Relaxed structures from a DFT study of these cases:
- the reaction Ni(CH3CN)* + CH3CN(g) → Ni(CH3CN)2* at a top Ni atom (originally bonded to 5 Cl) on NiCl2(10-14)
- the reaction Ni(CH3CN)2* + 2 Cl* → Ni vacancy + NiCl2(CH3CN)2(g) at a top Ni atom (originally bonded to 5 Cl) on NiCl2(10-14)
- the reaction Ni* + 2 Cl* → Ni vacancy + NiCl2(g) at a top Ni atom (originally bonded to 5 Cl) on NiCl2(10-14)
- the reaction Ni* + 2 Cl* + 2 CH3CN(g) → Ni vacancy + NiCl2(CH3CN)2(g) at a top Ni atom (originally bonded to 5 Cl) on NiCl2(10-14)
- the etch reaction NiCl2(s) + 2 CH3CN(g) → NiCl2(CH3CN)2(g) of bulk NiCl2 (R-3m)
- a top Ni atom (originally bonded to 5 Cl) carrying 1 CH3CN on NiCl2(10-14)
- a top Ni atom (originally bonded to 5 Cl) carrying 2 CH3CN on NiCl2(10-14)

They can include metastable forms and reference structures, such as a clean host or a free molecule. Learned potentials proposed many of the starting structures, and made any amorphous part.

A slab (4 C, 48 Cl, 6 H, 2 N and 24 Ni atoms, net moment 48 μB), relaxed in r2SCAN+rVV10 with the first 18 atoms held:
84
Lattice="12.4831 0 0 -4.6805 11.5724 0 0 0 27.5" pbc="T T F"
Cl 9.55 1.821 6
Cl 6.689 3.749 6
Cl 3.828 5.678 6
Cl 0.968 7.607 6
Cl -1.893 9.536 6
Cl 7.73 11.464 6
Cl 4.924 1.132 6.312
Cl 2.064 3.06 6.312
Cl -0.797 4.989 6.312
Cl 8.825 6.918 6.312
Cl 5.965 8.847 6.312
Cl 3.104 10.775 6.312
Ni 7.295 1.563 6.384
Ni 4.435 3.492 6.384
Ni 1.574 5.42 6.384
Ni -1.287 7.349 6.384
Ni 8.336 9.278 6.384
Ni 5.475 11.207 6.384
Cl 2.523 0.635 8.747
Ni 4.871 1.055 8.703
Cl 7.23 1.467 8.7
Ni 1.988 2.968 8.725
Cl 4.359 3.387 8.697
Cl 1.495 5.311 8.705
Cl 6.406 6.434 8.746
Ni 8.768 6.814 8.724
Cl -1.359 7.235 8.705
Cl 3.553 8.373 8.741
Ni 5.914 8.77 8.702
Cl 8.267 9.169 8.697
Cl 0.708 10.291 8.741
Ni 3.06 10.71 8.704
Cl 5.411 11.112 8.7
Cl -0.356 2.572 8.807
Cl 9.28 4.492 8.807
Ni -0.865 4.888 8.759
Ni 2.495 0.584 11.127
Cl 4.843 0.98 11.089
Cl 1.983 2.897 11.099
Ni 6.368 6.39 11.125
Cl 8.704 6.785 11.097
Ni 3.517 8.318 11.107
Cl 5.855 8.715 11.087
Ni 0.672 10.238 11.109
Cl 3.014 10.641 11.105
Cl 0.166 0.13 11.191
Ni -0.42 2.491 11.243
Cl 6.824 4.062 11.189
Ni 9.23 4.405 11.242
Cl -0.895 4.843 11.17
Cl 3.985 5.986 11.176
Cl 1.159 7.892 11.166
Cl -1.665 9.796 11.178
Cl 9.753 2.126 11.337
Ni 0.192 0.068 13.502
Ni 6.755 4.062 13.499
Ni 3.932 5.934 13.487
Ni 1.102 7.808 13.466
Ni -1.692 9.729 13.491
Cl 2.561 0.487 13.555
Cl -0.184 2.339 13.594
Cl 9 4.574 13.592
Cl 6.253 6.415 13.553
Cl 3.449 8.276 13.555
Cl 0.661 10.159 13.559
Cl 6.987 1.792 13.88
Cl 5.806 11.001 13.888
Cl 4.495 3.791 13.958
Cl 1.686 5.657 13.989
Cl -1.11 7.544 13.992
Cl 8.593 9.445 13.963
Ni 8.927 0.893 14.478
H -0.694 4.439 15.391
N 9.746 2.142 15.702
N 3.387 11.195 15.72
C 10.34 3.094 15.95
C -1.391 4.287 16.22
C 2.805 10.32 16.18
H -2.067 5.142 16.268
H 2.499 8.28 16.394
H 1.028 9.279 16.438
C 2.072 9.22 16.751
H -0.834 4.185 17.152
H 2.129 9.255 17.839

A slab (4 C, 48 Cl, 6 H, 2 N and 24 Ni atoms, net moment 48 μB), relaxed in r2SCAN+rVV10 with the first 18 atoms held:
84
Lattice="12.4831 0 0 -4.6805 11.5724 0 0 0 27.5" pbc="T T F"
Cl 9.55 1.821 6
Cl 6.689 3.749 6
Cl 3.828 5.678 6
Cl 0.968 7.607 6
Cl -1.893 9.536 6
Cl 7.73 11.464 6
Cl 4.924 1.132 6.312
Cl 2.064 3.06 6.312
Cl -0.797 4.989 6.312
Cl 8.825 6.918 6.312
Cl 5.965 8.847 6.312
Cl 3.104 10.775 6.312
Ni 7.295 1.563 6.384
Ni 4.435 3.492 6.384
Ni 1.574 5.42 6.384
Ni -1.287 7.349 6.384
Ni 8.336 9.278 6.384
Ni 5.475 11.207 6.384
Cl 2.522 0.635 8.747
Ni 4.871 1.054 8.703
Cl 7.23 1.467 8.7
Ni 1.988 2.967 8.725
Cl 4.359 3.386 8.697
Cl 1.494 5.31 8.705
Cl 6.405 6.434 8.746
Ni 8.768 6.814 8.724
Cl -1.358 7.234 8.705
Cl 3.553 8.372 8.74
Ni 5.913 8.769 8.703
Cl 8.267 9.169 8.697
Cl 0.708 10.29 8.74
Ni 3.06 10.709 8.704
Cl 5.41 11.111 8.7
Cl -0.357 2.572 8.808
Cl 9.28 4.492 8.807
Ni -0.865 4.887 8.759
Ni 2.495 0.583 11.127
Cl 4.843 0.98 11.089
Cl 1.983 2.897 11.098
Ni 6.369 6.391 11.126
Cl 8.705 6.785 11.096
Ni 3.517 8.318 11.107
Cl 5.854 8.716 11.089
Ni 0.672 10.237 11.107
Cl 3.013 10.64 11.105
Cl 0.164 0.132 11.194
Ni -0.419 2.491 11.245
Cl 6.826 4.062 11.191
Ni 9.23 4.405 11.243
Cl -0.896 4.841 11.171
Cl 3.985 5.985 11.177
Cl 1.159 7.89 11.166
Cl -1.666 9.795 11.178
Cl 9.753 2.125 11.344
Ni 0.196 0.068 13.506
Ni 6.758 4.067 13.503
Ni 3.934 5.932 13.488
Ni 1.102 7.804 13.467
Ni -1.692 9.727 13.489
Cl 2.563 0.486 13.554
Cl -0.181 2.339 13.596
Cl 9.002 4.582 13.594
Cl 6.253 6.419 13.554
Cl 3.447 8.274 13.557
Cl 0.66 10.157 13.555
Cl 6.99 1.798 13.884
Cl 5.812 11.001 13.904
Cl 4.5 3.79 13.963
Cl 1.687 5.653 13.986
Cl -1.109 7.543 13.996
Cl 8.594 9.443 13.963
Ni 8.928 0.894 14.481
H -0.697 4.45 15.394
N 9.748 2.147 15.699
N 3.381 11.193 15.71
C 10.341 3.099 15.95
C -1.391 4.292 16.224
C 2.795 10.323 16.175
H -2.066 5.146 16.281
H 2.504 8.285 16.431
H 1.023 9.27 16.408
C 2.058 9.229 16.751
H -0.83 4.183 17.153
H 2.083 9.292 17.839

A slab (4 C, 48 Cl, 6 H, 2 N and 24 Ni atoms, net moment 48 μB), relaxed in r2SCAN+rVV10 with the first 18 atoms held:
84
Lattice="12.4831 0 0 -4.6805 11.5724 0 0 0 27.5" pbc="T T F"
Cl 9.55 1.821 6
Cl 6.689 3.749 6
Cl 3.828 5.678 6
Cl 0.968 7.607 6
Cl -1.893 9.536 6
Cl 7.73 11.464 6
Cl 4.924 1.132 6.312
Cl 2.064 3.06 6.312
Cl -0.797 4.989 6.312
Cl 8.825 6.918 6.312
Cl 5.965 8.847 6.312
Cl 3.104 10.775 6.312
Ni 7.295 1.563 6.384
Ni 4.435 3.492 6.384
Ni 1.574 5.42 6.384
Ni -1.287 7.349 6.384
Ni 8.336 9.278 6.384
Ni 5.475 11.207 6.384
Cl 2.523 0.635 8.747
Ni 4.871 1.054 8.703
Cl 7.23 1.467 8.7
Ni 1.989 2.968 8.724
Cl 4.359 3.387 8.698
Cl 1.495 5.311 8.705
Cl 6.405 6.433 8.748
Ni 8.768 6.813 8.725
Cl -1.359 7.235 8.705
Cl 3.553 8.372 8.742
Ni 5.913 8.768 8.704
Cl 8.266 9.168 8.698
Cl 0.708 10.29 8.742
Ni 3.06 10.709 8.704
Cl 5.411 11.11 8.701
Cl -0.355 2.572 8.804
Cl 9.28 4.493 8.805
Ni -0.865 4.888 8.758
Ni 2.495 0.584 11.126
Cl 4.844 0.98 11.09
Cl 1.984 2.897 11.097
Ni 6.368 6.388 11.127
Cl 8.703 6.781 11.099
Ni 3.518 8.318 11.108
Cl 5.855 8.715 11.09
Ni 0.672 10.237 11.108
Cl 3.013 10.64 11.106
Cl 0.165 0.131 11.191
Ni -0.42 2.492 11.238
Cl 6.821 4.058 11.193
Ni 9.229 4.402 11.24
Cl -0.896 4.843 11.168
Cl 3.983 5.986 11.178
Cl 1.159 7.89 11.168
Cl -1.666 9.795 11.178
Cl 9.755 2.125 11.33
Ni 0.191 0.071 13.502
Ni 6.754 4.06 13.504
Ni 3.932 5.933 13.489
Ni 1.102 7.806 13.469
Ni -1.696 9.728 13.489
Cl 2.56 0.487 13.555
Cl -0.182 2.344 13.589
Cl 9.001 4.56 13.592
Cl 6.253 6.413 13.554
Cl 3.448 8.276 13.558
Cl 0.658 10.156 13.559
Cl 6.986 1.794 13.906
Cl 5.804 11.011 13.899
Cl 4.493 3.79 13.961
Cl 1.688 5.656 13.994
Cl -1.112 7.542 13.989
Cl 8.589 9.446 13.961
Ni 8.93 0.905 14.502
H -1.623 5.04 15.648
N 9.778 2.14 15.72
N 3.393 11.2 15.736
C 10.422 3.056 15.978
H -0.223 4.002 15.967
C 2.806 10.323 16.188
C -1.255 4.211 16.258
H 2.507 8.283 16.409
H 1.031 9.274 16.418
C 2.069 9.222 16.751
H -1.309 4.47 17.315
H 2.104 9.264 17.84

A molecule (4 C, 2 Cl, 6 H, 2 N and 1 Ni atoms, net moment 2 μB), relaxed in r2SCAN+rVV10:
15
pbc="F F F"
Ni -1.693 0.224 -0.224
Cl -2.411 -0.894 -1.954
Cl -2.533 1.547 1.293
N -0.755 -1.117 0.814
C -0.366 -1.979 1.464
C 0.113 -3.066 2.281
H -0.389 -3.047 3.249
H -0.093 -4.016 1.789
H 1.187 -2.969 2.436
N -0.207 1.247 -0.935
C 0.541 1.957 -1.437
C 1.473 2.855 -2.072
H 1.289 3.875 -1.734
H 2.494 2.574 -1.815
H 1.351 2.809 -3.154

A molecule (4 C, 2 Cl, 6 H, 2 N and 1 Ni atoms), relaxed in r2SCAN+rVV10:
15
pbc="F F F"
Ni 0.001 0.005 -0.002
Cl -1.019 1.666 0.929
Cl 1.021 -1.657 -0.931
N -1.293 -0.093 -1.246
C -2.117 -0.16 -2.04
C -3.153 -0.246 -3.037
H -3.067 0.59 -3.732
H -4.132 -0.21 -2.56
H -3.058 -1.18 -3.591
N 1.295 0.103 1.243
C 2.118 0.164 2.039
C 3.151 0.24 3.04
H 2.786 0.787 3.909
H 4.022 0.756 2.635
H 3.445 -0.764 3.345
